Relaxed structures: amorphous SiO2/HfO2 with an oxide layer of 50% Nd and 50% Rb

Each slab has the added oxide between SiO2 below and HfO2 above. Learned potentials melted, quenched and relaxed it. DFT then relaxed only its middle, for up to 12 steps.

A slab (Hf24Nd4O104Rb4Si24), relaxed in r2SCAN:
160
Lattice="10.5 0 0 0 10.5 0 0 0 29" pbc="T T F"
O 6.674 5.241 5.041
O 9.338 4.465 5.182
O 5.724 2.921 5.286
O 8.583 6.984 5.271
O 5.652 0.36 5.415
O 3.814 4.537 5.496
O 0.122 8.522 5.513
O 7.84 9.416 5.509
O 0.932 2.723 5.558
Si 5.435 4.437 5.74
Si 8.158 5.497 5.671
O 5.369 8.294 5.661
O 1.144 0.239 5.756
O 3.397 1.702 5.849
O 3.029 6.829 5.878
Si 9.041 8.372 5.927
Si 5.002 1.686 6.031
Si 0.051 3.935 6.136
Si 6.322 9.556 6.075
Si 1.845 1.586 6.258
O 1.177 5.092 6.358
O 2.973 9.179 6.403
Si 1.333 9.261 6.36
Si 2.759 5.348 6.459
Si 4.019 7.942 6.493
O 5.596 4.886 7.302
O 8.157 5.403 7.299
O 9.838 3.473 7.53
O 8.956 8.503 7.549
O 5.412 1.902 7.577
O 6.14 9.698 7.693
O 1.737 1.59 7.878
O 4.577 7.365 7.93
O 0.969 8.95 7.916
O 3.217 5.222 8.042
Si 8.679 4.283 8.349
Si 4.744 5.787 8.355
O 9.903 0.354 8.611
Si 9.995 9.21 8.561
O 7.448 3.324 8.807
Si 6.185 2.304 8.978
Si 0.896 0.963 9.131
Si 5.919 9.986 9.248
O 6.735 0.877 9.544
O 9.351 4.969 9.632
O 4.35 10.22 9.566
O 1.76 10.227 9.705
O 5.349 5.828 9.794
Rb 1.684 6.66 9.947
O 9.852 8.575 10.026
O 6.607 8.737 9.995
O 5.255 2.919 10.152
O 0.843 1.944 10.439
Si 3.095 9.946 10.575
O 2.956 3.251 11.303
Si 9.023 5.097 11.261
O 7.395 5.215 11.321
Si 5.898 5.771 11.333
O 3.139 8.568 11.338
Si 1.98 2.008 11.634
Si 4.573 3.215 11.642
O 9.699 6.568 11.625
Si 9.576 8.191 11.603
Si 6.54 8.654 11.63
O 2.896 0.65 11.715
O 4.85 4.781 12.015
O 5.858 7.217 12.035
Rb 7.878 1.659 12.103
O 8.102 8.641 12.107
O 9.627 3.989 12.168
O 5.737 9.871 12.195
O 0.095 8.844 12.626
O 4.986 2.286 12.853
O 1.399 2.245 13.112
Rb 1.278 5.442 13.332
Nd 3.91 9.339 13.554
Si 1.316 2.248 14.735
O 7.65 2.011 14.807
Nd 10.19 9.311 14.806
O 5.579 4.535 14.88
O 5.382 10.29 14.938
O 0.258 1.073 15.121
O 4.321 7.747 15.141
O 2.013 9.286 15.088
Nd 5.375 2.216 15.168
O 0.478 3.539 15.343
O 2.73 2.485 15.5
O 0.297 7.292 15.635
Hf 9.178 2.358 15.845
O 2.68 5.784 15.816
Hf 4.981 5.931 16.002
O 7.926 9.528 16.248
Hf 2.309 7.758 16.287
O 6.679 6.898 16.48
Hf 5.913 9.148 16.46
Nd 9.021 6.169 16.652
Hf 2.171 4.143 16.831
O 8.522 3.844 16.986
O 4.257 4.402 17.294
O 5.138 0.499 17.377
O 9.068 1.257 17.473
O 0.487 5.024 17.613
O 4.074 7.56 17.586
O 9.257 7.941 17.994
O 1.644 8.295 18.196
Hf 8.383 9.905 18.297
O 6.552 9.203 18.531
Hf 8.124 2.783 18.727
O 2.365 3.712 18.819
O 6.515 3.926 18.906
Hf 5.356 0.435 19.333
O 7.312 1.036 19.28
Hf 4.581 4.065 19.269
Hf 3.305 7.638 19.402
Hf 0.085 7.755 19.508
Hf 0.697 4.572 19.617
Rb 6.972 6.711 19.565
O 9.702 3.054 19.813
O 1.706 6.375 19.834
O 4.438 2.199 19.919
O 4.324 5.966 19.966
O 9.643 6.001 19.955
O 4.108 9.415 19.978
O 9.538 9.448 19.969
O 0.382 0.732 21.67
O 5.631 0.723 21.665
O 0.376 4.241 21.667
O 5.625 4.227 21.66
O 0.384 7.746 21.677
O 5.632 7.722 21.668
O 3.101 0.73 21.862
O 8.351 0.731 21.866
O 3.095 4.23 21.853
O 8.348 4.236 21.86
O 3.102 7.732 21.865
O 8.354 7.735 21.872
Hf 4.212 2.481 22.142
Hf 9.461 2.485 22.147
Hf 4.215 5.979 22.143
Hf 4.217 9.48 22.149
Hf 9.466 5.985 22.156
Hf 9.47 9.485 22.161
Hf 1.628 4.233 23.25
Hf 6.873 4.229 23.248
Hf 1.628 0.734 23.255
Hf 6.877 0.728 23.253
Hf 1.633 7.735 23.26
Hf 6.879 7.727 23.256
O 0.327 2.492 23.621
O 5.576 2.48 23.619
O 0.335 5.989 23.63
O 5.58 5.972 23.622
O 0.333 9.493 23.641
O 5.582 9.476 23.626
O 2.771 2.484 23.672
O 8.018 2.481 23.672
O 2.777 5.979 23.671
O 8.023 5.978 23.681
O 2.777 9.485 23.677
O 8.023 9.481 23.683

A slab (Hf24Nd4O104Rb4Si24), relaxed in r2SCAN:
160
Lattice="10.5 0 0 0 10.5 0 0 0 29" pbc="T T F"
O 9.456 5.36 5.047
O 4.896 7.964 5.043
O 6.75 5.894 5.068
O 4.37 0.25 5.343
O 0.571 7.324 5.343
O 1.628 4.806 5.429
O 2.514 9.02 5.444
O 4.18 5.397 5.501
Si 5.356 6.507 5.662
O 6.089 2.103 5.81
O 3.513 2.834 5.788
Si 0.357 5.767 5.782
Si 4.083 9.208 5.767
O 0.042 10.028 5.797
Si 8.049 5.33 5.874
Si 1.043 8.726 6.004
Si 3.06 4.377 6.102
Si 4.574 1.642 6.161
O 7.927 3.803 6.382
O 8.487 1.21 6.579
Si 7.349 2.369 6.79
Si 9.803 0.37 7.001
O 8.207 6.273 7.194
O 5.62 6.753 7.244
O 4.476 9.098 7.348
O 0.142 5.611 7.403
O 1.114 8.47 7.596
O 0.369 1.413 7.706
O 2.906 4.525 7.725
O 4.504 1.344 7.766
O 9.441 9.755 8.13
Si 4.758 7.742 8.182
O 6.78 2.412 8.326
Si 9.351 6.058 8.308
O 3.315 7.041 8.348
Si 0.017 8.71 8.754
Si 5.464 1.715 8.984
Si 3.077 5.545 8.98
Si 0.506 1.921 9.233
O 8.939 4.777 9.199
O 9.676 7.377 9.171
O 5.413 8.086 9.613
O 5.937 0.432 9.846
O 1.663 2.734 9.768
O 4.481 5.312 9.835
O 1.748 5.569 9.914
O 9.698 1.489 10.038
O 4.647 2.621 10.032
O 0.829 9.252 10.045
Si 8.545 4.707 10.766
O 7.13 5.541 10.905
Si 5.494 5.451 11.113
Si 4.828 8.274 11.125
O 3.276 8.691 11.111
O 8.262 3.221 11.317
Si 6.283 0.352 11.426
Si 0.993 5.741 11.353
Si 1.65 8.809 11.434
Si 9.031 1.762 11.532
O 9.872 5.38 11.465
Si 4.548 2.724 11.637
O 7.852 0.596 11.656
O 1.079 7.302 11.736
O 5.089 6.843 11.876
O 5.79 9.366 11.896
O 5.266 4.136 12.028
O 5.445 1.489 12.265
O 3.1 2.6 12.32
O 1.775 4.897 12.453
Rb 8.985 8.427 12.646
O 1.294 9.742 12.631
O 9.992 1.756 12.748
Si 2.393 3.695 13.35
O 3.622 4.187 14.273
Nd 0.841 0.682 14.446
O 1.29 3.147 14.386
O 9.144 10.029 14.661
Rb 8.892 3.096 15.023
O 3.054 0.593 15.108
Nd 4.53 2.148 15.166
Rb 4.685 8.857 15.228
Rb 5.827 5.461 15.77
O 6.558 2.468 16.229
Nd 2.174 4.792 16.21
O 3.305 6.633 16.189
Hf 8.931 9.607 16.499
O 10.212 1.068 16.607
O 10.251 8.126 16.561
O 7.326 8.363 16.642
O 3.787 3.342 16.913
O 8.103 0.513 18.044
Hf 6.864 2.153 18.129
O 1.364 3.344 18.106
O 1.316 5.922 18.139
O 5.14 8.92 18.147
O 8.686 3.179 18.172
O 8.461 6.04 18.202
O 1.745 0.837 18.328
O 4.97 1.22 18.258
O 5.291 6.248 18.284
Hf 10.21 7.231 18.334
Nd 3.222 7.531 18.31
Hf 10.366 1.995 18.365
Hf 3.197 2.243 18.519
Hf 6.798 7.69 18.498
O 8.814 8.602 18.879
O 1.074 8.547 19.019
O 6.519 3.769 19.386
O 3.366 3.809 19.74
Hf 8.484 4.74 19.724
Hf 1.407 4.778 19.837
Hf 5.031 10.209 19.75
Hf 5.046 5.097 19.884
Hf 1.709 10.147 19.921
Hf 8.3 10.21 19.922
O 10.206 0.725 20.093
O 10.259 3.625 20.065
O 6.673 8.993 20.114
O 3.392 9.116 20.066
O 3.322 1.117 20.334
O 6.79 1.082 20.255
O 3.251 6.232 20.281
O 6.844 6.202 20.334
O 10.248 6.185 20.26
O 1.523 5.103 21.956
O 5.03 5.104 21.958
O 8.524 5.1 21.96
O 1.523 10.352 21.956
O 5.033 10.352 21.957
O 8.524 10.351 21.96
O 1.522 2.376 22.149
O 1.525 7.627 22.148
O 5.025 2.378 22.151
O 8.522 2.376 22.156
O 5.027 7.627 22.152
O 8.525 7.626 22.154
Hf 3.275 1.264 22.44
Hf 6.774 1.26 22.445
Hf 10.272 1.261 22.443
Hf 3.275 6.513 22.44
Hf 6.776 6.511 22.444
Hf 10.274 6.512 22.442
Hf 1.524 3.847 23.538
Hf 5.025 3.847 23.54
Hf 8.523 3.846 23.543
Hf 1.526 9.097 23.538
Hf 5.028 9.097 23.541
Hf 8.527 9.096 23.543
O 3.273 5.139 23.91
O 6.774 5.137 23.917
O 10.273 5.139 23.914
O 3.276 10.39 23.908
O 6.775 10.387 23.919
O 10.275 10.389 23.915
O 3.272 2.699 23.964
O 6.771 2.696 23.97
O 10.275 2.699 23.967
O 3.275 7.949 23.965
O 6.776 7.946 23.969
O 10.278 7.949 23.966

A slab (Hf24Nd4O104Rb4Si24), relaxed in r2SCAN:
160
Lattice="10.5 0 0 0 10.5 0 0 0 29" pbc="T T F"
O 3.771 7.743 5.039
O 9.585 5.311 5.143
O 9.933 0.17 5.317
O 9.465 2.635 5.266
O 1.26 6.575 5.316
O 5.697 9.625 5.32
O 1.648 9.165 5.417
O 7.476 1.032 5.68
Si 2.315 7.725 5.736
O 9.752 8.157 5.696
O 6.062 6.858 5.81
Si 5.131 8.196 5.826
Si 10.224 6.617 5.881
Si 9.016 1.282 6.034
O 4.958 1.707 6.016
Si 0.182 9.459 6.033
Si 6.038 0.501 6.143
Si 9.757 3.975 6.071
O 5.662 4.224 6.385
O 0.708 3.971 6.788
Si 4.71 3.021 6.954
O 3.136 3.356 6.982
Si 5.891 5.716 6.984
O 8.655 4.036 7.26
O 2.402 7.455 7.346
O 4.741 8.423 7.397
O 9.818 6.382 7.452
O 0.458 9.829 7.609
O 6.136 0.165 7.702
O 9.345 1.273 7.654
Si 1.774 3.389 7.853
O 4.539 5.926 7.876
O 7.151 5.95 7.973
Si 8.667 5.42 8.093
Si 3.788 7.325 8.152
O 1.317 1.88 8.284
Si 0.189 0.711 8.443
O 5.104 2.772 8.499
O 2.157 4.191 9.236
Si 6.265 10.462 9.357
O 3.35 7.708 9.614
O 8.66 5.206 9.729
O 9.527 7.888 9.711
O 10.411 0.185 9.931
O 7.73 9.872 9.919
Si 5.51 2.758 10.034
O 4.932 9.713 9.953
O 6.248 1.337 10.206
Si 9.174 9.223 10.351
O 6.589 3.829 10.472
Si 2.977 4.093 10.698
Si 3.758 8.848 10.67
O 4.078 2.902 10.771
Si 7.466 5.131 10.959
O 6.279 6.307 11.02
O 2.312 9.6 11.027
O 3.72 5.488 11.071
Si 0.89 10.334 11.339
Rb 0.164 6.118 11.41
O 1.824 3.769 11.759
O 10.064 9.448 11.8
Si 4.87 6.396 11.858
O 4.336 7.977 11.889
O 1.107 1.234 11.981
Rb 8.53 2 11.98
O 8.194 4.924 12.337
Si 1.465 2.62 12.912
O 4.965 6.052 13.394
O 0.095 3.052 13.572
O 2.606 2.251 13.918
O 5.62 3.672 14.413
O 7.922 1.892 14.459
Rb 1.094 5.607 14.725
O 7.434 9.608 14.657
Si 4.929 5.099 14.781
Nd 7.877 4.249 14.977
Si 7.547 0.591 15.339
O 3.445 4.824 15.266
Rb 4.807 8.577 15.421
Nd 0.29 1.785 15.712
Nd 4.09 2.431 15.798
O 5.953 5.802 15.828
O 9.171 6.105 15.79
O 6.104 0.826 16.143
O 9.007 0.37 16.2
O 2.394 0.797 16.198
O 9.642 3.581 16.232
Nd 8.612 8.283 16.224
Hf 9.691 5.056 17.579
O 10.348 9.01 17.618
O 1.129 3.971 17.698
O 7.605 4.373 17.678
O 4.202 4.228 17.807
O 7.441 7.016 17.826
O 0.75 6.477 17.876
O 4.11 6.808 17.929
O 7.569 9.544 17.946
O 4.238 9.607 17.875
O 0.572 1.268 18.049
O 4.225 1.623 17.995
Hf 2.559 0.333 18.147
Hf 5.948 5.599 18.096
O 7.668 1.568 18.191
Hf 5.934 0.312 18.327
Hf 9.284 0.221 18.422
Hf 2.515 5.438 18.355
O 2.183 9.204 19.29
O 9.557 4.04 19.366
Hf 0.443 7.988 19.353
Hf 4.096 8.183 19.43
Hf 0.743 2.833 19.466
Hf 4.257 2.997 19.525
Hf 7.733 3.066 19.461
Hf 7.594 8.13 19.532
O 5.972 4.14 19.626
O 2.478 4.077 19.831
O 5.849 9.326 19.763
O 2.449 1.528 19.86
O 2.396 6.774 19.922
O 5.869 6.779 19.878
O 9.32 6.795 19.872
O 9.335 9.348 19.88
O 5.844 1.582 19.956
O 9.455 1.613 19.984
O 0.634 2.703 21.588
O 4.14 2.702 21.582
O 7.639 2.703 21.585
O 0.639 7.953 21.598
O 4.141 7.954 21.598
O 7.643 7.956 21.599
O 0.639 0.176 21.785
O 4.139 0.174 21.785
O 7.639 0.175 21.792
O 0.641 5.427 21.786
O 4.14 5.428 21.781
O 7.64 5.43 21.787
Hf 2.389 1.292 22.068
Hf 5.889 1.29 22.07
Hf 9.388 1.293 22.074
Hf 2.391 6.544 22.079
Hf 5.89 6.545 22.078
Hf 9.391 6.546 22.08
Hf 0.639 3.956 23.172
Hf 4.139 3.955 23.167
Hf 7.638 3.954 23.17
Hf 0.639 9.21 23.181
Hf 4.139 9.209 23.182
Hf 7.639 9.207 23.185
O 2.39 2.663 23.537
O 5.888 2.661 23.539
O 9.386 2.663 23.545
O 2.391 5.103 23.6
O 5.887 5.102 23.599
O 9.389 5.103 23.6
O 2.389 7.915 23.552
O 5.891 7.913 23.554
O 9.392 7.915 23.555
O 2.389 10.359 23.603
O 5.886 10.356 23.606
O 9.39 10.358 23.607

A slab (Hf24Nd4O104Rb4Si24), relaxed in r2SCAN:
160
Lattice="10.5 0 0 0 10.5 0 0 0 29" pbc="T T F"
O 0.125 0.099 5.007
O 0.422 7.996 5.065
O 2.744 9.601 5.214
O 8.546 9.056 5.311
O 8.246 1.367 5.432
Si 1.164 9.407 5.473
O 7.656 3.997 5.616
O 8.871 6.288 5.574
Si 9.131 0.048 5.714
Si 9.46 7.758 5.795
O 4.395 0.877 6.164
O 6.388 6.367 6.151
O 4.925 8.612 6.229
Si 7.792 2.586 6.421
Si 7.702 5.45 6.35
Si 3.871 9.848 6.399
O 3.899 6.18 6.872
Si 5.206 7.167 6.912
O 3.931 3.467 6.975
O 6.352 2.299 7.075
O 1.158 9.436 7.085
Si 4.771 2.083 7.207
O 9.299 10.493 7.344
O 9.624 7.905 7.43
Rb 1.148 2.187 7.627
O 8.867 2.793 7.632
Si 3.706 4.853 7.807
Si 10.282 9.322 7.891
O 7.91 5.144 7.956
O 3.472 9.816 7.987
O 2.251 5.004 8.506
O 5.641 7.363 8.477
O 4.45 1.598 8.72
Si 8.786 3.986 8.743
O 4.796 5 9.002
O 10.292 4.433 9.129
Si 3.696 0.279 9.317
O 0.027 9.562 9.432
O 2.14 0.645 9.706
Si 1.16 5.117 9.71
Si 5.009 6.492 9.717
O 7.921 3.397 9.919
O 0.974 6.691 10.039
O 3.545 7.142 9.956
Si 1.101 10.166 10.524
O 4.56 10.313 10.569
Si 2.237 7.38 10.868
O 5.738 2.106 11.038
O 1.716 4.374 11.025
O 1.979 8.931 11.043
O 5.83 6.418 11.083
Si 7.108 2.921 11.261
O 0.293 0.432 11.625
Si 5.01 0.833 11.856
O 6.827 4.288 12.032
O 4.162 4.663 11.986
O 8.137 1.989 12.065
Si 2.612 4.957 12.305
O 2.371 6.593 12.267
Si 5.621 5.321 12.368
O 6.306 0.124 12.59
O 3.759 1.213 12.724
Si 0.02 0.13 13.248
Si 7.636 0.884 13.171
O 8.862 10.34 13.339
Rb 8.604 7.097 13.569
O 2.123 4.381 13.695
O 0.623 9.201 13.657
O 5.809 5.834 13.827
O 0.469 1.405 14.071
O 7.35 1.665 14.537
Nd 2.714 1.695 14.869
O 4.138 8.94 14.86
O 0.691 6.116 15.242
Si 1.938 5.1 15.259
Nd 2.029 8.37 15.252
O 4.869 2.411 15.375
O 3.191 6.09 15.574
Si 6.299 1.83 15.833
Rb 9.626 3.665 15.92
O 2.019 3.681 16.079
Nd 5.197 5.017 16.087
O 2.065 10.495 16.177
Rb 9.588 10.491 16.252
O 6.357 0.226 16.368
O 6.249 7.155 16.434
Hf 5.259 8.888 16.424
O 6.973 3.173 16.51
O 3.655 8.707 17.76
O 0.838 8.78 17.891
O 0.764 1.718 18.045
O 3.516 4.911 18.09
O 0.729 4.959 18.114
O 3.306 1.703 18.161
O 6.078 5.139 18.2
O 8.52 5.197 18.216
O 8.536 8.723 18.183
Hf 1.97 0.02 18.27
O 8.545 1.65 18.262
Nd 2.023 6.817 18.262
O 6.033 1.702 18.384
O 6.109 8.833 18.361
Hf 1.994 3.384 18.455
Hf 7.256 6.943 18.501
Hf 7.223 3.415 18.626
Hf 7.192 0.03 18.746
Hf 9.951 1.682 19.744
Hf 9.914 5.153 19.712
Hf 9.932 8.665 19.66
Hf 4.574 1.7 19.763
Hf 4.653 5.162 19.762
Hf 4.612 8.693 19.778
O 0.526 10.421 19.812
O 0.455 6.927 19.872
O 5.786 6.931 19.895
O 0.569 3.377 20
O 3.208 10.322 20.029
O 5.765 3.461 20.067
O 3.303 6.959 20.135
O 3.221 3.422 20.177
O 8.534 3.424 20.195
O 8.467 6.956 20.164
O 8.521 10.423 20.236
O 5.74 10.459 20.157
O 4.382 1.671 21.852
O 9.634 1.673 21.864
O 4.382 5.178 21.858
O 9.633 5.175 21.865
O 4.381 8.671 21.855
O 9.634 8.67 21.864
O 1.853 5.175 22.045
O 1.855 1.671 22.05
O 7.107 1.673 22.054
O 7.108 5.173 22.055
O 1.852 8.669 22.051
O 7.106 8.673 22.057
Hf 2.971 3.424 22.332
Hf 8.224 3.422 22.345
Hf 2.972 6.923 22.337
Hf 8.224 6.925 22.348
Hf 2.97 10.421 22.334
Hf 8.222 10.423 22.346
Hf 0.389 1.671 23.445
Hf 5.632 1.671 23.439
Hf 0.39 5.172 23.446
Hf 5.636 5.173 23.442
Hf 0.387 8.67 23.449
Hf 5.632 8.672 23.443
O 4.339 3.424 23.806
O 9.594 3.423 23.819
O 4.338 6.931 23.816
O 9.591 6.928 23.825
O 4.339 10.424 23.807
O 9.595 10.424 23.818
O 1.537 3.425 23.862
O 6.781 3.422 23.866
O 1.536 6.918 23.869
O 6.78 6.921 23.87
O 1.537 10.419 23.867
O 6.781 10.423 23.87

A slab (Hf24Nd4O104Rb4Si24), relaxed in r2SCAN:
160
Lattice="10.5 0 0 0 10.5 0 0 0 29" pbc="T T F"
O 7.008 1.477 5.067
O 7.602 4.289 5.1
O 7.91 9.407 5.152
O 3.692 1.853 5.267
O 8.846 6.849 5.325
O 3.615 4.779 5.367
O 2.352 7.379 5.443
O 5.194 10.15 5.471
O 0.074 8.82 5.675
Si 6.789 10.482 5.711
Si 7.038 2.917 5.837
O 2.514 9.981 5.769
Si 9.007 8.393 5.878
Si 3.836 0.393 6.021
Si 3.943 3.288 6.021
Si 7.943 5.652 5.972
Si 2.973 6.073 6.19
Si 1.629 8.667 6.163
O 6.534 6.389 6.284
O 5.534 3.272 6.377
O 1.665 5.462 6.941
O 8.116 2.613 7.003
O 4.109 6.675 7.196
O 2.869 3.189 7.251
O 8.678 5.124 7.336
O 6.96 10.434 7.332
O 8.649 8.45 7.476
O 3.984 0.674 7.626
O 0.127 3.354 7.555
Si 5.672 6.67 7.616
Si 1.584 4.051 7.719
O 1.655 8.47 7.789
Si 9.042 3.619 7.851
O 6.181 8.06 8.311
Si 7.398 9.168 8.252
O 5.913 5.393 8.584
Si 3.847 10.443 9.055
O 3.758 8.781 9.206
Si 2.108 8.899 9.226
O 1.896 4.289 9.348
O 2.25 0.041 9.51
O 8.792 3.539 9.472
O 7.534 9.845 9.699
O 5.021 0.378 10.053
Si 5.619 5.065 10.124
O 1.252 8.03 10.236
O 5.855 3.47 10.361
O 4.078 5.381 10.504
O 9.013 7.604 10.49
Si 6.403 10.342 10.737
Si 2.646 4.584 10.777
O 6.711 5.977 10.916
Si 9.126 3.698 11.101
Si 10.379 8.293 11.107
O 10.239 9.853 11.252
O 9.239 5.291 11.429
Si 8.183 6.509 11.384
O 6.924 1.176 11.482
O 10.244 2.729 11.619
Si 6.405 2.716 11.679
O 3.027 3.271 11.665
O 1.749 5.556 11.698
O 6.128 9.148 11.78
O 7.793 3.406 12.102
Rb 3.141 9.248 12.197
O 0.253 7.557 12.507
Nd 9.751 0.791 12.817
O 7.831 7.257 12.796
O 5.324 2.81 12.892
Si 3.64 2.627 13.049
Si 1.207 6.322 13.033
Si 7 8.667 13.125
O 3.28 1.09 13.301
O 8.032 9.825 13.524
O 2.455 6.982 13.869
O 0.42 5.474 14.126
O 5.91 8.31 14.229
O 0.579 0.116 14.449
O 3.244 3.36 14.453
Rb 6.663 5.181 14.935
Rb 6.291 0.909 15.048
Rb 9.788 8.174 15.01
Nd 3.923 8.114 15.267
Nd 2.141 1.245 15.515
Nd 2.074 4.934 15.65
O 4.029 10.225 16.047
O 0.623 3.026 16.082
O 4.276 6.121 16.076
O 0.786 5.189 17.628
O 0.691 0.923 17.665
O 8.678 1.218 17.715
O 5.821 1.323 17.745
Hf 10.02 2.914 17.707
O 3.262 8.148 17.74
O 5.722 8.228 17.657
O 3.281 1.433 17.836
O 5.887 4.568 17.758
O 8.754 4.709 17.752
O 0.544 8.231 17.753
O 8.572 8.213 17.809
O 3.319 4.545 17.859
Hf 4.631 6.393 18.047
Hf 4.58 10.019 18.006
Hf 9.898 9.942 18.245
Hf 4.67 2.971 18.333
Hf 9.89 6.521 18.271
O 0.832 3.007 19.234
Hf 1.942 1.217 19.322
Hf 7.278 1.258 19.283
Hf 7.317 4.647 19.282
Hf 1.949 4.772 19.332
Hf 1.974 8.218 19.306
Hf 7.126 8.224 19.253
O 6.138 6.435 19.446
O 6.112 9.994 19.444
O 6.089 2.949 19.723
O 8.606 2.946 19.722
O 3.339 6.443 19.716
O 0.787 6.532 19.729
O 0.8 9.936 19.681
O 3.329 9.99 19.673
O 8.592 6.427 19.792
O 8.595 10.004 19.775
O 3.304 2.972 19.86
O 2.189 1.226 21.444
O 7.439 1.208 21.443
O 2.19 4.719 21.437
O 7.439 4.709 21.438
O 2.189 8.228 21.44
O 7.439 8.212 21.441
O 4.718 1.217 21.636
O 9.968 1.219 21.639
O 4.718 4.716 21.633
O 9.968 4.716 21.639
O 4.718 8.22 21.635
O 9.966 8.221 21.64
Hf 3.603 2.967 21.922
Hf 8.854 2.966 21.924
Hf 3.606 6.468 21.919
Hf 8.856 6.465 21.924
Hf 3.602 9.969 21.926
Hf 8.852 9.968 21.927
Hf 0.939 1.221 23.03
Hf 6.188 1.212 23.027
Hf 0.944 4.719 23.025
Hf 6.191 4.711 23.023
Hf 0.941 8.222 23.027
Hf 6.189 8.212 23.026
O 2.237 2.974 23.399
O 5.042 2.965 23.45
O 7.483 2.96 23.396
O 2.239 6.471 23.391
O 5.046 6.465 23.447
O 7.488 6.456 23.396
O 10.299 6.471 23.45
O 2.234 9.973 23.401
O 7.483 9.957 23.401
O 10.293 2.971 23.455
O 5.041 9.964 23.454
O 10.292 9.973 23.456

A slab (Hf24Nd4O104Rb4Si24), relaxed in r2SCAN:
160
Lattice="10.5 0 0 0 10.5 0 0 0 30" pbc="T T F"
O 0.666 5.363 5.473
O 9.705 2.914 5.555
O 2.442 7.147 5.842
O 4.953 0.424 5.913
O 10.183 0.298 5.982
O 7.594 1.298 5.993
O 0.193 8.203 6.079
O 2.316 9.972 6.079
Si 9.18 1.547 6.331
Si 10.303 4.247 6.288
O 4.221 5.457 6.321
Si 0.956 6.766 6.296
O 5.508 2.968 6.449
O 4.506 8.368 6.541
Si 0.749 9.684 6.545
Si 6.073 1.426 6.595
O 6.653 5.391 6.586
Si 3.874 9.891 6.616
O 9.153 5.271 6.747
Si 3.725 6.947 6.778
Si 5.353 4.503 6.965
O 0.578 3.699 7.609
Si 7.882 5.614 7.592
O 9.308 1.839 7.93
O 0.909 6.389 7.895
O 6.154 0.969 8.161
O 7.91 7.113 8.242
O 0.769 9.697 8.178
O 3.804 10.355 8.18
O 3.369 6.848 8.375
O 5.13 4.514 8.587
Si 10.492 2.656 8.705
O 7.689 4.542 8.813
Si 4.909 0.551 9.13
O 1.204 1.643 9.083
Si 2.011 6.292 9.081
Si 0.762 0.133 9.496
O 4.236 2.17 9.515
Si 4.218 3.81 9.726
O 2.773 4.761 9.677
Si 7.843 7.529 9.788
O 7.455 9.08 9.968
O 9.72 0.086 10.055
O 10.034 3.325 10.056
Si 6.949 4.706 10.348
O 1.454 7.037 10.388
O 9.396 7.899 10.466
O 5.111 10.253 10.479
O 7.078 6.366 10.604
O 1.702 10.139 10.687
O 5.44 4.239 10.82
Si 8.745 9.61 10.871
O 9.978 5.58 11.283
Si 0.096 7.037 11.293
O 7.975 4.01 11.419
Si 9.61 4.009 11.434
Si 5.003 10.434 12.13
Si 1.953 0.267 12.196
O 1.861 1.88 12.188
O 5.36 1.489 12.363
O 8.569 9.751 12.38
O 3.426 10.21 12.538
O 10.352 3.461 12.736
O 0.283 7.657 12.708
Rb 3.628 6.936 12.829
O 5.791 9.369 12.992
O 0.875 10.16 13.209
Si 1.384 3.005 13.309
O 2.384 4.236 13.494
O 5.758 3.81 13.711
Si 5.846 2.215 13.755
Rb 7.565 5.7 13.941
Si 0.573 8.754 14.008
O 7.303 1.585 14.15
Nd 7.563 9.682 14.551
O 1.209 2.235 14.719
O 1.878 8.165 14.671
O 9.723 8.786 14.879
O 4.847 1.837 15.024
Nd 3.955 3.872 15.399
Rb 3.859 9.774 15.418
Rb 0.371 6.045 15.54
O 6.449 7.876 15.639
Nd 7.529 2.384 16.335
O 5.694 5.035 16.29
O 9.543 3.69 16.418
O 9.433 1.066 16.561
Hf 0.519 2.361 16.584
O 6.697 0.145 16.659
O 2.002 4.163 16.696
O 8.418 5.94 17.054
Hf 6.582 6.574 17.087
O 1.451 0.849 17.792
Nd 9.505 9.905 18.103
O 7.568 8.444 18.285
Hf 6.029 9.913 18.317
Hf 9.266 4.686 18.379
O 4.182 8.738 18.364
O 7.846 3.219 18.477
O 3.947 3.537 18.453
O 1.022 8.761 18.501
O 0.529 3.268 18.555
Hf 2.216 4.537 18.656
O 4.455 0.733 18.77
O 0.457 5.877 18.764
Hf 2.619 10.116 18.888
O 5.832 6.555 19.07
O 7.232 0.479 19.37
O 2.775 6.263 19.628
O 9.687 0.858 19.849
O 8.37 5.725 19.812
Hf 4.166 2.336 19.982
Hf 0.902 7.434 19.956
Hf 4.334 7.483 19.984
Hf 7.866 2.169 20.132
Hf 7.675 7.463 20.082
Hf 0.693 2.043 20.163
O 2.428 0.937 20.345
O 9.538 8.348 20.403
O 2.399 3.493 20.522
O 2.559 8.694 20.541
O 5.989 2.998 20.572
O 9.545 3.348 20.628
O 5.96 8.677 20.583
O 0.743 2.188 22.221
O 4.246 2.186 22.216
O 7.744 2.19 22.215
O 0.752 7.439 22.203
O 4.246 7.437 22.213
O 7.745 7.439 22.206
O 0.751 4.714 22.405
O 4.249 4.713 22.406
O 7.749 4.717 22.404
O 0.749 9.969 22.399
O 4.25 9.965 22.412
O 7.747 9.967 22.407
Hf 2.499 3.598 22.699
Hf 5.999 3.6 22.695
Hf 9.498 3.602 22.7
Hf 2.498 8.851 22.691
Hf 5.999 8.851 22.697
Hf 9.498 8.854 22.685
Hf 0.748 0.933 23.801
Hf 4.249 0.936 23.801
Hf 7.749 0.938 23.799
Hf 0.751 6.19 23.789
Hf 4.25 6.184 23.796
Hf 7.75 6.189 23.791
O 2.498 2.23 24.175
O 5.996 2.231 24.17
O 9.492 2.234 24.177
O 2.501 5.04 24.221
O 6 5.038 24.22
O 9.5 5.045 24.219
O 2.493 7.482 24.166
O 6.002 7.479 24.169
O 9.5 7.485 24.156
O 2.495 10.288 24.22
O 6.001 10.288 24.227
O 9.501 10.29 24.217
